Relaxed structures from a DFT study of one Mg atom on free-standing graphene with a divacancy whose 4 rim atoms each carry one H

They can include metastable forms and reference structures, such as a clean host or a free molecule. Learned potentials proposed many of the starting structures, and made any amorphous part.

A slab (C70H4Mg), relaxed in r2SCAN+rVV10:
75
Lattice="14.7285 0 0 -7.3642 12.7552 0 0 0 14" pbc="T T F"
H 13.701 0.159 5.001
H -6.717 11.949 4.995
C 6.764 10.26 5.337
C 7.989 10.91 5.274
C 5.501 10.99 5.345
C 5.451 12.375 5.287
C 11.673 0.361 5.625
C 6.756 8.858 5.568
C -5.525 10.291 5.606
C 4.293 10.281 5.586
C 5.531 8.157 5.683
C 7.988 8.16 5.654
C 4.299 8.869 5.692
C 9.214 8.87 5.687
C 3.073 10.998 5.685
C 3.075 12.414 5.715
C 9.218 0.372 5.812
C 9.228 1.786 5.824
C 9.229 4.621 5.846
C 6.768 6.039 5.802
C 9.222 6.038 5.806
C 5.536 6.749 5.798
C 7.992 6.742 5.751
C 10.446 6.751 5.819
C -4.287 8.169 5.788
C 3.077 8.17 5.814
C -3.068 8.886 5.816
C 1.847 8.882 5.831
C 1.843 10.293 5.786
C 0.618 11.006 5.84
C 0.623 12.422 5.847
C 6.765 0.378 5.89
C 6.77 1.794 5.904
C 11.695 1.781 5.864
C 8.001 2.497 5.859
C 10.47 2.488 5.856
C 5.543 3.919 5.947
C 7.998 3.915 5.855
C 10.458 3.914 5.884
C 6.772 4.623 5.868
C 11.678 4.629 5.91
C -3.055 6.048 5.874
C 4.309 6.047 5.899
C -1.832 6.761 5.902
C 3.082 6.755 5.906
C -1.839 8.179 5.863
C 0.618 8.177 5.892
C -0.609 8.885 5.876
C -3.082 10.312 5.855
C -0.613 10.303 5.872
C -4.307 11.019 5.854
C -1.84 11.014 5.897
C -1.831 12.428 5.922
C 4.313 0.385 6.028
C 5.545 2.507 5.977
C -1.824 3.929 6.026
C 4.313 4.631 5.983
C -0.603 6.057 5.983
C 1.854 6.052 5.993
C 0.622 6.761 5.961
C 4.316 1.801 6.077
C 12.913 2.508 6.113
C 3.091 3.932 6.097
C -0.599 4.639 6.079
C 1.859 4.644 6.1
C -4.286 12.437 6.107
C 3.096 2.518 6.182
C 0.632 3.941 6.185
C 1.934 0.421 6.444
C 1.885 1.807 6.399
C 0.622 2.537 6.401
C -0.603 1.887 6.451
H 14.1 0.848 6.732
H -6.319 12.635 6.722
Mg 6.255 10.85 9.005

A slab (C70H4Mg), relaxed in r2SCAN+rVV10:
75
Lattice="14.7285 0 0 -7.3642 12.7552 0 0 0 14" pbc="T T F"
H 13.711 0.184 5.005
H -6.707 11.972 5.006
C 6.771 10.282 5.323
C 7.997 10.932 5.279
C 5.508 11.011 5.324
C 5.458 12.397 5.28
C 6.761 8.878 5.546
C 4.297 10.301 5.548
C 11.679 0.381 5.618
C 5.534 8.176 5.639
C 4.302 8.887 5.64
C -5.521 10.312 5.622
C 7.996 6.762 5.748
C 7.992 8.18 5.651
C 9.217 8.891 5.702
C 1.847 10.312 5.75
C 3.077 11.018 5.652
C 3.08 12.434 5.699
C 9.223 0.391 5.806
C 9.233 1.805 5.829
C 4.312 6.064 5.844
C 6.771 6.059 5.78
C 9.225 6.058 5.819
C 3.085 6.773 5.844
C 5.539 6.768 5.754
C 10.449 6.771 5.839
C -4.284 8.19 5.809
C 3.08 8.188 5.754
C -3.065 8.905 5.835
C 1.85 8.9 5.782
C 0.622 11.025 5.822
C 0.628 12.441 5.84
C 6.77 0.397 5.892
C 6.776 1.813 5.904
C 11.7 1.8 5.868
C 8.006 2.516 5.863
C 10.474 2.507 5.866
C 5.547 3.938 5.921
C 8.002 3.934 5.858
C 10.461 3.933 5.899
C 4.317 4.65 5.939
C 6.776 4.642 5.852
C 9.232 4.64 5.859
C 11.681 4.649 5.922
C -3.053 6.068 5.889
C 1.857 6.07 5.939
C -1.828 6.781 5.903
C 0.626 6.779 5.921
C -1.835 8.198 5.866
C 0.621 8.196 5.854
C -0.605 8.904 5.862
C -3.077 10.331 5.873
C -0.609 10.322 5.865
C -4.303 11.039 5.874
C -1.835 11.033 5.907
C -1.825 12.447 5.93
C 4.319 0.404 6.035
C 5.55 2.526 5.966
C -1.82 3.949 6.028
C -0.599 6.076 5.964
C 4.321 1.821 6.069
C 12.917 2.528 6.115
C 3.095 3.951 6.057
C -0.595 4.659 6.064
C 1.863 4.662 6.056
C -4.28 12.458 6.12
C 3.101 2.538 6.162
C 0.636 3.961 6.159
C 1.89 1.829 6.39
C -0.597 1.909 6.449
C 0.627 2.558 6.388
C 1.94 0.444 6.451
H 14.107 0.871 6.737
H -6.312 12.66 6.735
Mg 6.64 10.637 8.995

A slab (C70H4Mg), relaxed in r2SCAN+rVV10:
75
Lattice="14.7285 0 0 -7.3642 12.7552 0 0 0 14" pbc="T T F"
H 13.68 0.155 4.992
H -6.73 11.943 5.011
C 7.974 10.906 5.299
C 5.432 12.372 5.285
C 6.748 10.257 5.357
C 5.484 10.986 5.352
C 11.656 0.359 5.631
C 6.74 8.856 5.601
C -5.542 10.289 5.643
C 4.275 10.278 5.598
C 5.514 8.155 5.713
C 7.971 8.159 5.702
C 4.281 8.866 5.713
C 9.196 8.868 5.736
C 3.056 10.996 5.699
C 3.058 12.412 5.731
C 9.202 0.37 5.843
C 5.519 6.748 5.838
C 7.975 6.741 5.808
C -4.305 8.168 5.846
C 3.06 8.168 5.84
C 1.826 10.291 5.811
C 6.749 0.376 5.936
C 9.212 1.784 5.864
C 11.679 1.778 5.879
C 7.985 2.495 5.911
C 10.453 2.486 5.891
C 7.982 3.913 5.914
C 10.441 3.912 5.933
C 6.755 4.622 5.924
C 9.212 4.619 5.907
C -3.073 6.046 5.932
C 4.292 6.045 5.936
C 6.751 6.038 5.855
C 9.205 6.036 5.869
C 10.429 6.75 5.882
C 3.065 6.753 5.937
C -1.856 8.177 5.915
C 0.601 8.175 5.928
C -3.085 8.884 5.871
C -0.626 8.883 5.92
C 1.83 8.879 5.858
C -3.098 10.31 5.902
C -0.63 10.301 5.915
C -4.324 11.017 5.893
C -1.857 11.012 5.944
C 0.601 11.004 5.874
C 0.607 12.42 5.884
C 6.754 1.792 5.954
C 5.53 2.505 6.025
C 5.527 3.917 5.995
C 4.297 4.63 6.022
C 11.66 4.628 5.958
C 1.837 6.05 6.023
C -0.619 6.055 6.024
C -1.849 6.76 5.954
C 0.605 6.759 5.997
C -1.846 12.426 5.966
C 4.297 0.383 6.068
C 4.299 1.799 6.116
C 12.897 2.505 6.127
C -1.841 3.926 6.058
C 3.075 3.93 6.128
C -0.616 4.636 6.112
C 1.842 4.641 6.128
C -4.303 12.435 6.141
C 3.08 2.516 6.212
C 0.615 3.939 6.21
C 1.867 1.805 6.419
C 0.605 2.533 6.415
C 1.915 0.419 6.468
C -0.619 1.881 6.454
H 14.086 0.838 6.721
H -6.339 12.634 6.741
Mg 5.895 11.094 9.008

A slab (C70H4Mg), relaxed in r2SCAN+rVV10:
75
Lattice="14.7285 0 0 -7.3642 12.7552 0 0 0 14" pbc="T T F"
H 13.705 0.178 4.991
H -6.707 11.964 4.996
C 6.77 10.279 5.343
C 7.996 10.927 5.285
C 5.507 11.008 5.344
C 5.455 12.394 5.281
C 11.678 0.381 5.623
C 6.762 8.878 5.586
C -5.519 10.311 5.631
C 4.298 10.3 5.587
C 5.536 8.177 5.698
C 7.993 8.181 5.689
C 4.304 8.889 5.699
C 9.219 8.891 5.725
C 3.078 11.018 5.687
C 3.08 12.434 5.719
C 9.224 0.392 5.83
C 6.773 6.06 5.841
C 5.541 6.77 5.822
C 7.997 6.763 5.796
C -4.283 8.19 5.834
C 3.082 8.19 5.822
C 1.852 8.901 5.841
C 1.849 10.313 5.795
C 6.771 0.398 5.921
C 6.777 1.815 5.94
C 9.234 1.806 5.852
C 11.701 1.8 5.87
C 8.007 2.517 5.897
C 10.476 2.508 5.88
C 8.004 3.935 5.901
C 10.463 3.934 5.922
C 6.778 4.644 5.909
C 9.234 4.641 5.895
C 11.683 4.65 5.945
C -3.051 6.068 5.918
C 4.314 6.067 5.917
C 9.227 6.058 5.858
C -1.827 6.782 5.938
C 3.087 6.775 5.917
C 10.451 6.772 5.87
C -1.834 8.199 5.9
C 0.623 8.197 5.909
C -3.063 8.906 5.858
C -0.604 8.905 5.904
C -3.076 10.332 5.889
C -0.608 10.323 5.899
C -4.302 11.039 5.88
C -1.835 11.034 5.929
C 0.623 11.026 5.859
C 0.629 12.442 5.87
C 5.552 2.527 6.01
C -1.819 3.948 6.044
C 5.549 3.939 5.979
C 4.319 4.652 6.004
C -0.597 6.077 6.005
C 1.859 6.072 6.002
C 0.627 6.781 5.977
C -1.824 12.448 5.952
C 4.319 0.405 6.053
C 4.322 1.821 6.1
C 12.919 2.527 6.117
C 3.097 3.952 6.109
C -0.593 4.659 6.094
C 1.864 4.663 6.108
C -4.28 12.458 6.125
C 3.102 2.538 6.195
C 0.637 3.961 6.191
C 1.937 0.442 6.45
C 1.889 1.828 6.403
C -0.596 1.904 6.445
C 0.627 2.556 6.401
H 14.109 0.863 6.718
H -6.318 12.657 6.72
Mg 6.683 10.834 9.009

A slab (C70H4Mg), relaxed in r2SCAN+rVV10:
75
Lattice="14.7285 0 0 -7.3642 12.7552 0 0 0 14" pbc="T T F"
H 8.229 11.024 5.44
H 5.439 12.638 5.435
C 8.03 10.935 6.525
C 5.455 12.422 6.52
Mg 0.119 0.206 6.749
C 6.732 10.251 6.771
C 5.51 10.956 6.768
C 11.659 0.376 7.115
C 6.744 8.86 7.056
C -5.505 10.286 7.125
C 4.299 10.271 7.052
C 5.526 8.154 7.211
C 7.983 8.155 7.174
C 4.297 8.863 7.21
C 9.221 8.875 7.245
C 3.07 10.992 7.168
C 3.074 12.424 7.235
C 7.985 6.752 7.327
C 1.853 10.292 7.322
C 9.216 0.368 7.417
C 6.757 6.038 7.389
C 9.216 6.037 7.427
C 5.532 6.743 7.364
C -4.291 8.167 7.426
C 3.072 8.163 7.362
C 1.849 8.871 7.386
C 0.618 11.001 7.424
C 6.757 0.367 7.522
C 6.759 1.789 7.544
C 9.218 1.783 7.467
C 11.68 1.753 7.461
C 7.987 2.496 7.503
C 10.449 2.479 7.507
C 7.986 3.909 7.494
C 10.445 3.905 7.534
C 6.76 4.622 7.488
C 9.219 4.618 7.488
C 11.668 4.623 7.547
C -3.062 6.036 7.523
C 4.305 6.04 7.484
C -1.832 6.749 7.546
C 3.077 6.749 7.483
C 10.439 6.746 7.46
C -1.834 8.166 7.508
C 0.621 8.167 7.488
C -3.067 8.876 7.476
C -0.609 8.872 7.497
C -3.08 10.29 7.516
C -0.612 10.294 7.49
C -4.324 10.992 7.471
C -1.842 10.999 7.54
C 0.621 12.414 7.456
C 5.537 2.5 7.619
C 5.536 3.916 7.575
C 4.307 4.628 7.597
C -0.605 6.046 7.618
C 1.853 6.045 7.596
C 0.622 6.753 7.574
C -1.832 12.417 7.551
C 4.305 0.373 7.66
C 4.307 1.793 7.727
C 12.9 2.499 7.732
C -1.831 3.916 7.654
C 3.085 3.928 7.732
C -0.603 4.627 7.723
C 1.857 4.636 7.731
C -4.287 12.422 7.74
C 3.09 2.514 7.844
C 0.63 3.933 7.842
C 1.95 0.401 8.15
C 1.885 1.805 8.111
C -0.63 1.89 8.144
C 0.618 2.536 8.108
H 14.009 0.888 8.559
H -6.238 12.579 8.565

A slab (C70H4Mg), relaxed in r2SCAN+rVV10:
75
Lattice="14.7285 0 0 -7.3642 12.7552 0 0 0 14" pbc="T T F"
Mg 1.138 1.96 5.001
H 13.689 0.136 7.265
H -6.73 11.924 7.26
C 7.975 10.885 7.544
C 5.437 12.35 7.547
C 6.75 10.235 7.601
C 5.487 10.965 7.602
C 6.74 8.832 7.827
C 4.276 10.255 7.827
C 11.657 0.336 7.883
C 5.514 8.13 7.927
C 7.971 8.134 7.926
C 4.281 8.842 7.926
C -5.541 10.265 7.88
C 3.056 10.972 7.925
C 5.519 6.723 8.046
C 7.975 6.717 8.029
C 3.06 8.143 8.045
C 9.197 8.844 7.966
C 1.826 10.267 8.027
C 3.058 12.389 7.967
C 9.202 0.346 8.076
C 9.212 1.76 8.102
C 11.679 1.754 8.134
C 7.985 2.471 8.142
C 10.454 2.461 8.137
C 7.982 3.889 8.141
C 6.755 4.597 8.142
C 9.212 4.595 8.139
C 4.291 6.02 8.142
C 6.751 6.013 8.069
C 9.205 6.012 8.097
C 3.065 6.728 8.142
C 10.429 6.725 8.113
C -4.304 8.144 8.076
C -1.856 8.153 8.141
C 0.601 8.15 8.141
C -3.085 8.859 8.1
C -0.626 8.858 8.14
C 1.829 8.855 8.068
C -3.098 10.286 8.133
C -0.63 10.277 8.136
C -4.323 10.993 8.13
C 0.601 10.979 8.095
C 0.607 12.396 8.111
C 6.749 0.351 8.164
C 6.754 1.768 8.182
C 5.527 3.893 8.214
C 10.441 3.888 8.175
C 4.296 4.605 8.237
C 11.661 4.604 8.2
C -3.073 6.022 8.167
C 1.837 6.025 8.237
C -1.849 6.735 8.184
C 0.605 6.734 8.214
C -1.856 10.988 8.172
C -1.846 12.402 8.196
C 4.297 0.359 8.302
C 4.299 1.775 8.35
C 5.529 2.481 8.251
C -1.841 3.902 8.306
C -0.619 6.03 8.252
C 12.897 2.481 8.386
C 3.075 3.905 8.355
C -0.615 4.613 8.352
C 1.842 4.617 8.355
C -4.303 12.412 8.381
C 3.08 2.492 8.452
C 0.616 3.915 8.454
C 1.919 0.395 8.721
C 1.869 1.782 8.677
C -0.62 1.861 8.725
C 0.606 2.511 8.679
H 14.084 0.82 8.999
H -6.335 12.609 8.993

A slab (C70H4Mg), relaxed in r2SCAN+rVV10:
75
Lattice="14.7285 0 0 -7.3642 12.7552 0 0 0 14" pbc="T T F"
H 13.697 0.138 5.021
H -6.721 11.919 4.972
C 6.757 10.234 5.324
C 7.983 10.882 5.259
C 5.494 10.965 5.335
C 5.445 12.352 5.297
C 11.668 0.336 5.645
C 6.748 8.832 5.558
C -5.532 10.264 5.598
C 4.284 10.255 5.567
C 5.522 8.13 5.663
C 7.979 8.134 5.658
C 4.29 8.842 5.665
C 9.205 8.844 5.693
C 3.066 10.973 5.675
C 3.068 12.389 5.726
C 9.211 0.346 5.832
C 6.759 6.013 5.808
C 9.213 6.012 5.84
C 5.528 6.723 5.783
C 7.984 6.717 5.768
C -4.296 8.144 5.805
C 3.068 8.143 5.783
C -3.076 8.86 5.825
C 1.838 8.855 5.806
C 1.835 10.267 5.772
C -4.315 10.993 5.845
C 0.61 10.979 5.836
C 6.758 0.351 5.901
C 6.763 1.768 5.921
C 9.221 1.76 5.86
C 11.688 1.754 5.898
C 7.994 2.471 5.892
C 10.462 2.462 5.899
C 5.535 3.893 5.947
C 7.99 3.889 5.889
C 10.449 3.888 5.932
C 6.764 4.597 5.883
C 9.22 4.595 5.89
C -3.065 6.022 5.908
C 4.3 6.02 5.876
C -1.84 6.736 5.919
C 0.614 6.734 5.946
C 3.073 6.728 5.875
C 10.437 6.726 5.851
C -1.847 8.153 5.87
C 0.609 8.151 5.874
C -0.617 8.859 5.87
C -3.089 10.286 5.853
C -0.621 10.277 5.867
C -1.848 10.988 5.895
C -1.838 12.402 5.922
C 0.616 12.396 5.856
C 4.305 0.359 6.021
C 5.538 2.481 5.981
C 4.305 4.605 5.966
C 11.668 4.604 5.951
C -0.611 6.031 5.987
C 1.845 6.025 5.968
C 4.308 1.775 6.07
C 12.905 2.483 6.141
C -1.833 3.904 6.056
C 3.083 3.905 6.077
C -0.607 4.614 6.09
C 1.851 4.617 6.08
C -4.295 12.412 6.094
C 3.088 2.492 6.168
C 0.625 3.916 6.18
C 1.925 0.395 6.427
C 1.877 1.781 6.386
C 0.616 2.511 6.399
C -0.608 1.863 6.466
H 14.098 0.824 6.749
H -6.329 12.609 6.701
Mg 6.042 11.052 9.028

A slab (C70H4), relaxed in r2SCAN+rVV10:
74
Lattice="14.7285 0 0 -7.3642 12.7552 0 0 0 14" pbc="T T F"
H 13.71 0.162 6.131
H -6.713 11.953 6.144
C 7.992 10.913 6.418
C 5.456 12.377 6.401
C 6.767 10.263 6.461
C 5.505 10.992 6.452
C 11.674 0.362 6.728
C 4.297 8.867 6.745
C 6.757 8.858 6.675
C 4.292 10.281 6.658
C 3.074 8.167 6.846
C 5.53 8.156 6.753
C 7.987 8.161 6.78
C 9.212 8.871 6.831
C -5.525 10.291 6.752
C 1.842 10.292 6.84
C 3.072 10.998 6.75
C 3.074 12.414 6.799
C 9.218 0.371 6.901
C 9.228 1.785 6.929
C 4.306 6.044 6.936
C 6.766 6.039 6.89
C 9.22 6.038 6.939
C 5.534 6.747 6.858
C 7.991 6.743 6.869
C 3.079 6.752 6.932
C -4.289 8.169 6.931
C 0.616 8.175 6.942
C -3.069 8.885 6.948
C 1.844 8.88 6.87
C 0.617 11.004 6.91
C 0.623 12.421 6.929
C 6.765 0.377 6.982
C 6.77 1.793 6.995
C 11.695 1.78 6.978
C 8.001 2.496 6.96
C 10.469 2.487 6.973
C 5.542 3.918 7.013
C 7.997 3.914 6.962
C 10.456 3.913 7.012
C 4.311 4.629 7.028
C 6.771 4.622 6.953
C 9.227 4.62 6.972
C 11.675 4.629 7.035
C -3.058 6.048 7.003
C 1.852 6.049 7.025
C -1.834 6.761 7.009
C 0.62 6.759 7.01
C 10.444 6.751 6.96
C -1.84 8.178 6.97
C -0.61 8.884 6.955
C -3.081 10.311 6.984
C -0.614 10.302 6.956
C -4.306 11.019 6.995
C -1.84 11.013 7.005
C -1.83 12.427 7.023
C 4.315 0.385 7.133
C 5.545 2.506 7.056
C -1.825 3.929 7.136
C 3.09 3.93 7.145
C 1.857 4.642 7.145
C -0.604 6.056 7.061
C 4.316 1.801 7.161
C 12.913 2.509 7.226
C -0.599 4.638 7.164
C -4.283 12.438 7.235
C 3.096 2.518 7.255
C 0.632 3.941 7.256
C 1.887 1.811 7.496
C 0.624 2.54 7.494
C 1.94 0.427 7.573
C -0.601 1.891 7.562
H 14.105 0.855 7.851
H -6.309 12.644 7.869
